Relaxed structures from a DFT study of Al on Ga's site next to interstitial O in InGaZnO4 (P2/m)

They can include metastable forms and reference structures, such as a clean host or a free molecule. Learned potentials proposed many of the starting structures, and made any amorphous part.

A periodic cell (AlGa23In24O97Zn24, charge +2), relaxed in HSE06:
169
Lattice="-9.4983 3.2922 -8.6329 -2.0037 -9.8765 8.6329 -7.7547 6.5843 8.6329" pbc="T T T"
O -11.412 4.897 -5.46
O -8.598 3.295 -5.302
In -7.609 1.643 -4.302
In -10.448 -0.074 -4.209
In -10.437 3.359 -4.224
O -12.363 3.277 -3.366
O -6.604 -0.015 -3.305
O -9.51 -1.7 -3.165
O -9.568 1.646 -3.203
Zn -12.441 6.584 -1.367
Zn -12.449 -0.008 -1.294
Zn -6.681 -0.012 -1.316
Zn -12.445 3.291 -1.317
Zn -6.695 3.285 -1.31
Ga -15.285 8.231 -1.28
Ga -9.554 -1.661 -1.211
Ga -9.558 1.636 -1.234
Ga -3.799 1.62 -1.231
Ga -9.555 4.955 -1.219
O -10.469 -0.01 -1.095
O -10.466 3.295 -1.069
O -10.469 -3.303 -1.031
O -7.705 -1.644 -0.889
O -4.666 -0.081 -0.902
O -7.712 1.628 -0.944
O -13.454 4.937 -0.938
O -9.532 -4.93 0.926
Al -1.644 -1.662 0.912
O -9.573 -1.63 0.913
O -0.967 -0.018 0.939
O -9.564 1.632 0.896
O -15.284 4.935 0.92
O -9.551 4.928 0.93
O -15.29 8.232 0.937
O -12.547 -3.294 1.043
O -12.573 0.049 0.965
O -3.77 1.624 0.958
O -12.575 3.227 0.972
O -6.793 3.281 1.026
O -6.773 -3.285 1.074
O -6.805 0.011 1.056
O -12.548 6.574 1.067
Ga -7.696 -4.942 1.246
Ga -13.455 -1.645 1.232
Ga -7.727 -1.64 1.246
Ga -7.726 1.658 1.238
Ga -13.448 4.924 1.204
Zn -10.509 -6.572 1.348
Zn -10.57 -3.292 1.319
Zn -10.587 0.005 1.346
Zn -10.575 3.281 1.286
Zn -4.886 0.116 1.423
Ga -13.454 1.635 1.407
Zn -16.247 6.572 1.356
Zn -4.839 -3.366 1.466
O -3.401 -1.636 1.53
O -2.959 -1.28 2.843
O -1.61 -1.68 2.913
O -7.715 -4.957 3.19
O -13.442 -1.614 3.177
O -7.779 -1.642 3.174
O -7.759 1.678 3.18
O -13.45 4.91 3.159
O -7.683 4.934 3.166
O -13.458 8.252 3.182
O -10.62 -3.289 3.304
O -10.665 0.024 3.323
O -13.465 1.634 3.265
O -16.321 3.276 3.315
O -10.632 3.291 3.271
O -4.859 3.276 3.293
O -16.349 6.577 3.343
O -10.591 6.609 3.275
O -4.899 -3.251 3.419
O -4.967 -0.016 3.387
In -9.602 4.948 4.204
In -12.509 6.604 4.21
In -9.632 -4.933 4.319
In -3.883 -4.932 4.319
In -12.515 -3.279 4.285
In -6.837 -3.309 4.303
In -15.38 -1.65 4.281
In -9.671 -1.639 4.322
In -6.86 0.029 4.303
In -3.891 1.623 4.278
In -9.672 1.67 4.314
In -12.512 3.295 4.295
In -6.752 3.29 4.315
In -15.352 4.921 4.329
In -6.754 -6.586 4.352
In -12.515 -0.003 4.409
In -15.396 1.643 4.394
In -4.124 -1.658 4.797
O -8.658 -6.586 5.335
O -2.894 -6.573 5.312
O -14.408 -3.314 5.282
O -8.705 -3.294 5.328
O -2.862 -3.291 5.288
O -8.73 0.032 5.326
O -8.682 3.325 5.303
O -11.541 4.957 5.342
O -14.423 -0.02 5.351
O -17.315 1.646 5.446
O -5.824 1.641 5.443
O -14.368 3.3 5.37
O -5.818 -8.277 5.461
O -11.544 -4.892 5.469
O -5.822 -4.937 5.465
O -11.577 -1.648 5.466
O -6.098 -1.643 5.488
O -11.581 1.71 5.494
O -4.035 -1.647 7.235
Ga -11.562 4.955 7.166
Zn -2.944 -6.58 7.302
Zn -8.713 -3.292 7.311
Zn -14.443 0.002 7.342
Zn -8.713 0.001 7.311
Zn -8.656 3.238 7.257
Zn -8.651 6.634 7.259
Ga -5.818 -4.951 7.402
Ga -11.559 -1.628 7.415
Ga -5.886 -1.648 7.446
Ga -5.807 1.647 7.377
Ga -17.296 1.651 7.394
Ga -11.555 1.686 7.438
Zn -14.42 3.313 7.359
O -6.712 -6.617 7.612
O -12.478 -3.278 7.617
O -6.749 -3.317 7.644
O -18.19 -0.005 7.562
O -12.458 0.038 7.603
O -6.75 0.023 7.633
O -6.696 3.305 7.551
O -3.963 -8.236 7.704
O -9.717 -4.941 7.724
O -3.968 -4.943 7.704
O -15.457 -1.658 7.709
O -9.715 -1.64 7.715
O -15.45 1.668 7.71
O -9.718 1.656 7.732
O -12.402 3.403 7.754
O -9.788 4.932 7.762
O -5.724 -1.646 9.502
O -5.794 -4.945 9.566
O -11.545 -1.626 9.558
O -11.528 1.67 9.609
O -8.702 3.294 9.572
O -8.798 -3.283 9.69
O -14.536 0.002 9.663
O -8.785 0.003 9.703
Ga -9.698 -4.938 9.849
Ga -3.92 -8.252 9.866
Zn -6.814 -6.585 9.94
Zn -12.567 -3.28 9.914
Zn -6.816 -3.295 9.944
Ga -15.45 -1.647 9.857
Ga -9.703 -1.64 9.879
Ga -9.664 1.662 9.878
Zn -12.562 0.001 9.975
Zn -6.804 0.001 9.954
O -9.71 -1.646 11.829
O -9.671 1.679 11.82
O -6.837 -3.269 11.932
O -12.619 0.008 11.963
In -8.747 -3.293 12.927
In -8.749 -0.013 12.925
In -11.632 -1.641 12.956
O -10.664 -3.314 13.937
O -7.798 -4.936 14.043

A periodic cell (AlGa23In24O97Zn24, charge +1, net moment 1 μB), relaxed in HSE06:
169
Lattice="-9.4983 3.2922 -8.6329 -2.0037 -9.8765 8.6329 -7.7547 6.5843 8.6329" pbc="T T T"
O -11.523 5.06 -5.522
O -8.634 3.239 -5.317
In -10.612 -0.107 -4.629
In -10.616 3.404 -4.626
In -7.492 1.643 -4.492
O -12.375 3.326 -3.374
O -6.65 0.029 -3.337
O -9.608 -1.584 -3.248
O -10.266 1.644 -3.223
O -9.068 1.644 -2.726
Zn -12.371 0.029 -1.379
Zn -12.372 3.272 -1.371
Ga -9.555 -1.597 -1.287
Zn -6.697 0.022 -1.331
Ga -3.815 1.656 -1.255
Zn -6.682 3.269 -1.328
Ga -9.551 4.884 -1.278
Zn -12.434 6.564 -1.314
Ga -15.304 8.238 -1.261
O -10.446 -3.253 -1.082
O -4.726 0.012 -1.08
O -7.723 -1.613 -0.967
O -10.386 0.083 -0.989
O -13.42 1.65 -0.968
O -10.387 3.204 -0.983
O -13.435 4.901 -0.945
Al -9.48 1.644 -0.812
O -7.674 1.647 -0.741
O -9.56 -4.924 0.925
O -9.538 -1.645 0.948
O -3.829 -1.645 0.874
O -3.82 1.653 0.889
O -15.278 4.939 0.93
O -9.528 4.927 0.945
O -12.526 -3.256 0.995
O -6.813 -3.286 1.039
O -9.513 1.643 1.028
O -12.525 6.569 1.013
O -15.28 8.238 0.976
O -12.518 0.016 1.051
O -6.775 -0.033 1.109
O -1.058 0.029 1.106
O -12.523 3.292 1.059
O -6.762 3.316 1.107
Ga -7.714 -4.936 1.242
Ga -13.432 -1.619 1.244
Ga -1.977 -1.642 1.155
Zn -10.565 -6.576 1.278
Zn -10.56 -3.278 1.341
Zn -4.832 -3.294 1.315
Ga -7.71 -1.649 1.282
Zn -4.807 0.001 1.341
Ga -7.618 1.644 1.325
Ga -13.427 1.652 1.256
Ga -13.437 4.93 1.25
Zn -16.306 6.584 1.273
Zn -10.566 -0.037 1.391
Zn -10.567 3.325 1.387
O -2.032 -1.644 3.093
O -13.367 8.222 3.146
O -7.727 -4.955 3.19
O -7.717 -1.655 3.225
O -13.445 -1.627 3.191
O -7.69 1.646 3.238
O -13.45 1.654 3.203
O -13.458 4.949 3.199
O -7.705 4.945 3.21
O -10.618 -3.312 3.33
O -4.871 -3.294 3.3
O -4.86 0.014 3.326
O -16.369 3.313 3.309
O -10.605 3.284 3.35
O -4.858 3.315 3.321
O -16.386 6.635 3.309
O -10.596 6.571 3.308
O -10.601 -0.006 3.353
In -6.738 -6.577 4.319
In -9.651 -4.958 4.344
In -3.914 -4.958 4.312
In -12.514 -3.267 4.339
In -6.769 -3.3 4.316
In -15.375 -1.629 4.311
In -3.901 -1.646 4.325
In -12.509 0.007 4.337
In -6.755 -0.008 4.346
In -15.382 1.657 4.309
In -3.915 1.678 4.338
In -12.514 3.295 4.338
In -6.753 3.306 4.327
In -9.623 4.937 4.324
In -15.398 4.954 4.333
In -12.477 6.569 4.333
In -9.633 -1.661 4.351
In -9.63 1.64 4.356
O -2.879 -3.322 5.248
O -8.653 -6.622 5.299
O -2.912 -6.593 5.313
O -14.412 -3.274 5.33
O -8.662 -3.32 5.334
O -14.415 0.012 5.325
O -8.653 -0.006 5.347
O -14.424 3.307 5.321
O -8.649 3.298 5.336
O -5.794 -8.227 5.434
O -11.612 -5.004 5.396
O -5.812 -4.934 5.435
O -5.8 -1.655 5.446
O -17.312 1.642 5.44
O -11.561 -1.652 5.452
O -11.562 1.646 5.456
O -5.814 1.661 5.46
O -11.542 4.935 5.455
Zn -2.936 -6.551 7.303
Zn -8.691 -3.318 7.325
Zn -14.452 0.008 7.311
Zn -8.682 -0.024 7.329
Zn -14.469 3.308 7.316
Zn -8.687 3.289 7.301
Zn -8.693 6.599 7.279
Ga -5.786 -4.922 7.388
Ga -11.559 -1.672 7.397
Ga -5.775 -1.647 7.397
Ga -11.581 1.639 7.394
Ga -5.784 1.637 7.401
Ga -17.312 1.668 7.387
Ga -11.579 4.94 7.397
O -6.712 -6.565 7.566
O -12.45 -3.339 7.569
O -6.705 -3.285 7.595
O -18.223 0.005 7.614
O -12.472 -0.023 7.579
O -6.695 -0.005 7.591
O -12.487 3.291 7.568
O -6.708 3.298 7.62
O -3.961 -8.221 7.707
O -9.719 -4.976 7.672
O -3.938 -4.889 7.666
O -15.471 -1.653 7.712
O -9.716 -1.67 7.698
O -9.717 1.649 7.706
O -15.476 1.653 7.702
O -9.705 4.946 7.726
O -5.768 -4.934 9.548
O -11.577 1.644 9.517
O -11.549 -1.659 9.551
O -5.763 -1.644 9.552
O -8.779 -0.027 9.628
O -8.787 -3.31 9.662
O -14.547 0.012 9.651
O -8.807 3.273 9.728
Ga -3.974 -8.18 9.79
Ga -15.426 -1.65 9.822
Ga -9.725 1.606 9.785
Ga -9.699 -4.943 9.898
Zn -6.8 -3.289 9.94
Ga -9.701 -1.665 9.859
Zn -12.573 -0.009 9.938
Zn -6.796 -6.563 9.965
Zn -12.554 -3.309 9.951
Zn -6.802 -0.007 9.951
O -9.777 1.534 11.735
O -9.702 -1.656 11.806
O -6.854 -3.28 11.931
O -12.615 -0.008 11.926
In -8.754 -3.289 12.935
In -11.63 -1.65 12.925
In -8.766 -0.022 12.96
O -10.653 -3.285 13.95
O -7.809 -4.924 14.079

A periodic cell (AlGa23In24O97Zn24), relaxed in HSE06:
169
Lattice="-9.4983 3.2922 -8.6329 -2.0037 -9.8765 8.6329 -7.7547 6.5843 8.6329" pbc="T T T"
O -11.492 5.006 -5.492
O -8.615 3.255 -5.308
In -10.59 -0.065 -4.504
In -10.593 3.358 -4.494
In -7.541 1.643 -4.376
O -6.612 -0.008 -3.325
O -10.24 1.643 -3.315
O -12.444 3.334 -3.344
O -9.592 -1.616 -3.228
O -8.959 1.643 -2.707
Zn -12.376 0.029 -1.376
Zn -12.378 3.269 -1.364
Ga -9.555 -1.599 -1.278
Zn -6.693 0.02 -1.334
Ga -3.807 1.654 -1.255
Zn -6.678 3.274 -1.33
Ga -9.549 4.886 -1.269
Zn -12.435 6.567 -1.318
Ga -15.302 8.236 -1.246
O -10.451 -3.26 -1.066
O -4.716 0.012 -1.071
O -7.72 -1.618 -0.955
O -10.401 0.07 -0.988
O -10.4 3.219 -0.984
O -13.434 1.646 -0.943
Al -9.452 1.645 -0.938
O -13.442 4.91 -0.931
O -7.626 1.65 -0.722
O -9.558 -4.934 0.924
O -9.539 -1.65 0.949
O -3.832 -1.652 0.861
O -3.806 1.647 0.91
O -15.286 4.942 0.93
O -15.288 8.237 0.94
O -12.532 -3.272 1.017
O -6.811 -3.292 1.029
O -9.507 1.643 0.962
O -9.528 4.933 0.952
O -12.531 6.576 1.028
O -12.524 0.012 1.06
O -6.775 -0.04 1.119
O -1.047 0.014 1.058
O -12.527 3.289 1.056
O -6.759 3.326 1.128
Ga -7.714 -4.938 1.242
Ga -13.434 -1.627 1.237
Ga -1.981 -1.645 1.175
Ga -13.435 1.649 1.241
Ga -13.441 4.929 1.24
Zn -10.565 -6.583 1.316
Zn -10.56 -3.284 1.333
Zn -4.832 -3.294 1.314
Ga -7.708 -1.652 1.273
Zn -10.556 -0.016 1.349
Zn -4.807 -0.006 1.332
Ga -7.626 1.646 1.297
Zn -10.558 3.304 1.349
Zn -16.308 6.588 1.308
O -2.069 -1.645 3.087
O -7.721 -4.946 3.184
O -7.721 -1.662 3.219
O -13.448 -1.637 3.19
O -7.699 1.649 3.222
O -13.454 1.651 3.194
O -13.454 4.939 3.187
O -7.705 4.953 3.216
O -13.412 8.224 3.166
O -10.614 -3.309 3.323
O -4.888 -3.295 3.292
O -10.599 -0.003 3.329
O -4.873 0.01 3.315
O -16.365 3.307 3.307
O -10.602 3.283 3.327
O -4.854 3.311 3.322
O -16.367 6.62 3.317
O -10.595 6.577 3.307
In -6.741 -6.58 4.306
In -9.647 -4.958 4.339
In -3.913 -4.952 4.301
In -12.512 -3.28 4.328
In -6.771 -3.301 4.322
In -9.635 -1.659 4.334
In -15.376 -1.633 4.317
In -3.904 -1.646 4.317
In -12.507 0.004 4.315
In -6.76 -0.007 4.329
In -9.631 1.642 4.34
In -15.381 1.657 4.309
In -3.914 1.668 4.326
In -12.512 3.294 4.321
In -6.755 3.304 4.323
In -9.625 4.936 4.322
In -15.392 4.954 4.326
In -12.481 6.572 4.316
O -8.616 -6.585 5.314
O -2.911 -6.59 5.312
O -14.408 -3.278 5.328
O -8.666 -3.313 5.334
O -2.947 -3.333 5.275
O -14.408 0.01 5.32
O -8.657 -0.006 5.336
O -14.418 3.302 5.316
O -8.653 3.294 5.333
O -5.793 -8.226 5.433
O -11.595 -4.97 5.418
O -5.812 -4.94 5.437
O -5.813 -1.652 5.446
O -11.562 -1.649 5.446
O -17.311 1.649 5.44
O -11.562 1.641 5.444
O -11.544 4.93 5.444
O -5.823 1.658 5.453
Zn -2.937 -6.558 7.302
Zn -8.693 -3.315 7.322
Zn -14.452 0.004 7.307
Zn -8.687 -0.017 7.32
Zn -14.468 3.306 7.31
Zn -8.687 3.289 7.31
Zn -8.693 6.595 7.302
Ga -5.786 -4.926 7.386
Ga -11.558 -1.669 7.39
Ga -5.784 -1.647 7.392
Ga -11.574 1.639 7.385
Ga -5.789 1.641 7.395
Ga -17.314 1.664 7.389
Ga -11.576 4.937 7.39
O -6.703 -6.57 7.586
O -12.452 -3.33 7.583
O -6.707 -3.289 7.592
O -18.218 0.007 7.594
O -12.47 -0.019 7.584
O -6.702 -0.003 7.593
O -12.486 3.284 7.56
O -6.707 3.294 7.604
O -3.961 -8.217 7.705
O -9.715 -4.97 7.692
O -3.94 -4.901 7.689
O -15.463 -1.653 7.707
O -9.716 -1.664 7.698
O -15.474 1.649 7.698
O -9.72 1.643 7.7
O -9.713 4.941 7.711
O -11.567 1.647 9.529
O -5.774 -4.93 9.558
O -11.547 -1.654 9.554
O -5.778 -1.644 9.557
O -8.787 -0.016 9.643
O -8.788 -3.299 9.668
O -14.55 0.006 9.661
O -8.798 3.281 9.686
Ga -3.963 -8.204 9.823
Ga -15.442 -1.65 9.848
Ga -9.717 1.626 9.814
Ga -9.698 -4.937 9.9
Zn -12.557 -3.306 9.948
Zn -6.804 -3.289 9.949
Ga -9.702 -1.656 9.867
Zn -12.571 -0.006 9.934
Zn -6.793 -6.568 9.961
Zn -6.807 -0.001 9.95
O -9.703 -1.651 11.814
O -9.75 1.583 11.762
O -6.858 -3.283 11.94
O -12.612 -0.01 11.923
In -11.629 -1.65 12.937
In -8.755 -3.287 12.954
In -8.764 -0.01 12.953
O -10.658 -3.286 13.958
O -7.806 -4.929 14.082

A periodic cell (AlGa23In24O97Zn24, charge +2), relaxed in DD-r2SCAN (24.7% exact exchange):
169
Lattice="-9.4467 3.2725 -8.5453 -1.9887 -9.8174 8.5453 -7.7065 6.545 8.5453" pbc="T T T"
O -11.344 4.867 -5.409
O -8.547 3.273 -5.255
In -7.562 1.632 -4.258
In -10.384 -0.074 -4.165
In -10.375 3.337 -4.185
O -6.56 -0.016 -3.27
O -12.288 3.257 -3.331
O -9.508 1.636 -3.169
O -9.452 -1.693 -3.132
Zn -12.373 -0.007 -1.28
Zn -6.634 -0.013 -1.295
Zn -12.368 3.268 -1.301
Zn -6.65 3.266 -1.291
Zn -12.365 6.543 -1.348
Ga -15.195 8.181 -1.261
Ga -9.497 -1.652 -1.196
Ga -9.499 1.625 -1.219
Ga -3.774 1.609 -1.213
Ga -9.498 4.925 -1.205
O -10.405 -0.01 -1.086
O -10.402 3.275 -1.057
O -10.406 -3.284 -1.019
O -7.659 -1.635 -0.885
O -4.632 -0.085 -0.884
O -7.664 1.616 -0.938
O -13.374 4.906 -0.933
O -9.47 -4.9 0.915
Al -1.625 -1.654 0.905
O -9.513 -1.619 0.901
O -12.497 0.049 0.947
O -0.959 -0.018 0.93
O -9.502 1.62 0.884
O -3.742 1.613 0.948
O -15.19 4.902 0.908
O -9.489 4.898 0.923
O -15.197 8.181 0.924
O -12.472 -3.274 1.026
O -6.76 0.009 1.04
O -12.5 3.205 0.955
O -6.749 3.26 1.009
O -6.729 -3.264 1.057
O -12.473 6.533 1.051
Ga -7.644 -4.912 1.225
Ga -13.371 -1.634 1.212
Ga -7.677 -1.63 1.225
Ga -7.674 1.646 1.217
Ga -13.364 4.892 1.182
Zn -10.444 -6.532 1.323
Zn -10.507 -3.272 1.294
Zn -10.525 0.004 1.321
Zn -10.511 3.26 1.258
Zn -16.149 6.529 1.334
Zn -4.801 -3.333 1.432
Zn -4.846 0.101 1.393
Ga -13.373 1.623 1.382
O -3.377 -1.622 1.509
O -2.935 -1.266 2.817
O -1.591 -1.674 2.889
O -13.358 -1.602 3.14
O -7.73 -1.633 3.135
O -7.709 1.668 3.142
O -13.369 4.878 3.12
O -7.63 4.903 3.129
O -13.376 8.203 3.143
O -7.664 -4.93 3.152
O -13.383 1.622 3.228
O -10.567 3.269 3.229
O -10.524 6.572 3.234
O -10.554 -3.27 3.263
O -10.601 0.023 3.284
O -4.933 -0.022 3.345
O -16.22 3.254 3.278
O -4.826 3.255 3.254
O -16.25 6.537 3.305
O -4.862 -3.225 3.375
In -12.437 -3.26 4.239
In -15.286 -1.642 4.236
In -3.863 1.611 4.229
In -12.435 3.274 4.246
In -9.542 4.917 4.152
In -12.431 6.563 4.161
In -6.709 -6.548 4.307
In -9.571 -4.904 4.272
In -3.854 -4.9 4.269
In -6.791 -3.289 4.253
In -9.611 -1.629 4.277
In -6.817 0.028 4.256
In -9.612 1.66 4.267
In -6.707 3.269 4.27
In -15.257 4.89 4.285
In -12.438 -0.002 4.365
In -15.3 1.633 4.352
In -4.098 -1.646 4.748
O -14.319 -3.296 5.229
O -2.84 -3.27 5.234
O -8.628 3.306 5.247
O -8.602 -6.546 5.283
O -2.873 -6.533 5.258
O -8.65 -3.275 5.274
O -14.335 -0.022 5.301
O -8.677 0.032 5.273
O -14.276 3.281 5.32
O -11.469 4.927 5.284
O -5.781 -8.231 5.408
O -11.471 -4.862 5.413
O -5.782 -4.905 5.406
O -11.505 -1.639 5.412
O -6.064 -1.633 5.433
O -17.211 1.635 5.393
O -5.784 1.628 5.387
O -11.51 1.703 5.442
Ga -11.484 4.926 7.094
Zn -2.919 -6.541 7.233
Zn -8.655 -3.273 7.24
O -4.011 -1.638 7.163
Zn -8.656 0.001 7.242
Zn -8.598 3.217 7.186
Zn -8.593 6.591 7.189
Ga -5.779 -4.922 7.329
Ga -11.488 -1.619 7.343
Zn -14.352 0 7.275
Ga -17.191 1.641 7.324
Ga -5.769 1.635 7.306
Zn -14.325 3.293 7.292
Ga -5.852 -1.639 7.371
Ga -11.483 1.676 7.37
O -6.665 -6.579 7.534
O -12.4 -3.26 7.54
O -18.079 -0.006 7.49
O -12.378 0.038 7.527
O -6.651 3.283 7.476
O -3.934 -8.189 7.622
O -9.656 -4.912 7.641
O -3.941 -4.914 7.621
O -6.704 -3.3 7.567
O -15.361 -1.65 7.628
O -9.654 -1.631 7.633
O -6.706 0.023 7.556
O -15.354 1.658 7.627
O -9.657 1.646 7.651
O -12.318 3.387 7.687
O -9.721 4.901 7.678
O -5.685 -1.638 9.404
O -5.752 -4.916 9.47
O -11.47 -1.616 9.459
O -11.452 1.659 9.513
O -8.644 3.271 9.473
O -8.74 -3.265 9.586
O -14.445 0.001 9.559
O -8.727 0.001 9.601
Ga -9.631 -4.91 9.742
Ga -15.352 -1.638 9.749
Ga -3.888 -8.202 9.758
Zn -6.768 -6.547 9.83
Zn -12.489 -3.261 9.802
Zn -6.771 -3.277 9.835
Ga -9.638 -1.632 9.772
Zn -6.759 -0.002 9.845
Ga -9.599 1.65 9.771
Zn -12.483 0.001 9.864
O -9.646 -1.638 11.704
O -9.606 1.669 11.696
O -6.788 -3.249 11.807
O -12.538 0.008 11.836
In -8.687 -3.275 12.793
In -11.557 -1.632 12.823
In -8.69 -0.014 12.792
O -10.595 -3.297 13.794
O -7.744 -4.907 13.903

A periodic cell (AlGa23In24O97Zn24, charge +1, net moment 1 μB), relaxed in DD-r2SCAN (24.7% exact exchange):
169
Lattice="-9.4467 3.2725 -8.5453 -1.9887 -9.8174 8.5453 -7.7065 6.545 8.5453" pbc="T T T"
O -11.46 5.033 -5.463
O -8.586 3.219 -5.261
In -10.552 -0.108 -4.576
In -10.557 3.384 -4.575
In -7.449 1.632 -4.449
O -6.613 0.029 -3.296
O -12.304 3.306 -3.33
O -9.555 -1.573 -3.205
O -10.205 1.635 -3.19
O -9.01 1.634 -2.702
Zn -12.297 0.028 -1.35
Ga -9.502 -1.59 -1.26
Zn -6.655 0.021 -1.306
Zn -6.641 3.247 -1.303
Zn -12.298 3.253 -1.343
Ga -9.499 4.854 -1.254
Zn -12.362 6.525 -1.289
Ga -3.794 1.644 -1.232
Ga -15.218 8.189 -1.238
O -10.386 -3.236 -1.063
O -4.698 0.009 -1.061
O -7.679 -1.605 -0.951
O -10.324 0.084 -0.973
O -13.345 1.64 -0.954
O -10.326 3.182 -0.968
O -13.361 4.871 -0.931
Al -9.423 1.634 -0.799
O -7.628 1.636 -0.73
O -9.503 -4.896 0.922
O -9.482 -1.636 0.938
O -3.805 -1.637 0.872
O -3.797 1.641 0.886
O -15.189 4.909 0.927
O -9.471 4.896 0.936
O -6.773 -3.269 1.029
O -12.453 -3.237 0.986
O -12.443 0.017 1.037
O -9.453 1.632 1.03
O -12.448 3.272 1.045
O -12.452 6.528 1.002
O -15.189 8.187 0.978
Ga -1.965 -1.633 1.147
O -6.734 -0.034 1.098
O -1.054 0.028 1.102
O -6.722 3.295 1.095
Ga -7.668 -4.908 1.228
Ga -13.351 -1.609 1.228
Ga -13.347 1.642 1.238
Ga -13.357 4.899 1.235
Zn -10.505 -6.538 1.264
Zn -10.5 -3.259 1.323
Zn -4.805 -3.276 1.3
Ga -7.662 -1.64 1.263
Zn -4.779 -0.001 1.325
Ga -7.57 1.633 1.314
Zn -16.214 6.543 1.26
Zn -10.504 -0.036 1.374
Zn -10.505 3.303 1.37
O -2.022 -1.636 3.067
O -13.283 8.171 3.116
O -7.681 -4.927 3.159
O -13.365 -1.617 3.158
O -7.672 -1.647 3.191
O -13.37 1.644 3.169
O -7.642 1.635 3.21
O -13.379 4.918 3.168
O -7.66 4.914 3.176
O -10.556 -3.294 3.297
O -4.841 -3.275 3.27
O -10.538 -0.008 3.32
O -4.83 0.013 3.295
O -16.274 3.294 3.278
O -10.543 3.264 3.317
O -4.829 3.295 3.288
O -10.533 6.53 3.274
O -16.29 6.593 3.278
In -6.697 -6.539 4.281
In -9.594 -4.93 4.306
In -3.89 -4.929 4.276
In -6.729 -3.281 4.275
In -12.441 -3.248 4.3
In -9.575 -1.653 4.311
In -15.285 -1.619 4.27
In -3.876 -1.637 4.29
In -12.435 0.006 4.297
In -6.714 -0.009 4.307
In -15.291 1.647 4.269
In -9.572 1.629 4.315
In -3.891 1.668 4.3
In -12.44 3.275 4.298
In -6.712 3.286 4.288
In -15.307 4.924 4.295
In -9.565 4.907 4.284
In -12.402 6.529 4.294
O -2.86 -3.304 5.206
O -8.602 -6.586 5.253
O -2.895 -6.557 5.269
O -11.545 -4.977 5.349
O -14.327 -3.253 5.285
O -8.61 -3.301 5.288
O -14.329 0.012 5.277
O -8.601 -0.008 5.3
O -14.339 3.286 5.275
O -8.597 3.277 5.29
O -5.758 -8.179 5.387
O -5.778 -4.905 5.389
O -11.492 -1.643 5.403
O -5.766 -1.647 5.399
O -17.21 1.629 5.393
O -11.493 1.635 5.407
O -5.78 1.651 5.414
O -11.473 4.904 5.407
Zn -2.915 -6.514 7.242
Zn -14.364 0.008 7.248
Zn -8.633 3.267 7.24
Zn -8.639 6.558 7.218
Ga -5.752 -4.893 7.324
Zn -8.636 -3.298 7.262
Ga -11.491 -1.663 7.331
Ga -5.741 -1.637 7.332
Zn -8.628 -0.024 7.266
Ga -11.512 1.628 7.327
Ga -5.751 1.628 7.337
Ga -17.212 1.656 7.323
Zn -14.38 3.286 7.255
Ga -11.51 4.909 7.331
O -6.669 -6.527 7.498
O -12.375 -3.319 7.499
O -6.664 -3.265 7.527
O -18.115 0.003 7.547
O -12.396 -0.024 7.509
O -6.654 -0.004 7.522
O -12.412 3.27 7.498
O -3.937 -8.174 7.632
O -9.661 -4.947 7.597
O -3.913 -4.86 7.593
O -9.659 -1.661 7.622
O -15.381 -1.643 7.637
O -15.386 1.642 7.627
O -9.66 1.638 7.63
O -6.667 3.279 7.552
O -9.647 4.915 7.651
O -11.505 1.633 9.427
O -5.729 -4.905 9.456
O -11.477 -1.65 9.46
O -5.725 -1.634 9.461
O -8.725 -0.028 9.532
O -8.733 -3.291 9.565
O -14.458 0.012 9.554
O -8.755 3.252 9.635
Ga -3.946 -8.131 9.694
Ga -15.33 -1.641 9.723
Ga -9.665 1.594 9.689
Ga -9.637 -4.914 9.793
Zn -12.479 -3.291 9.846
Zn -6.759 -3.27 9.834
Ga -9.64 -1.655 9.759
Zn -12.498 -0.01 9.836
Zn -6.761 -0.007 9.848
Zn -6.753 -6.524 9.86
O -9.717 1.52 11.62
O -9.641 -1.646 11.688
O -6.81 -3.261 11.81
O -12.537 -0.009 11.807
In -8.698 -3.271 12.806
In -11.558 -1.642 12.798
In -8.711 -0.023 12.837
O -10.586 -3.267 13.816
O -7.76 -4.895 13.943
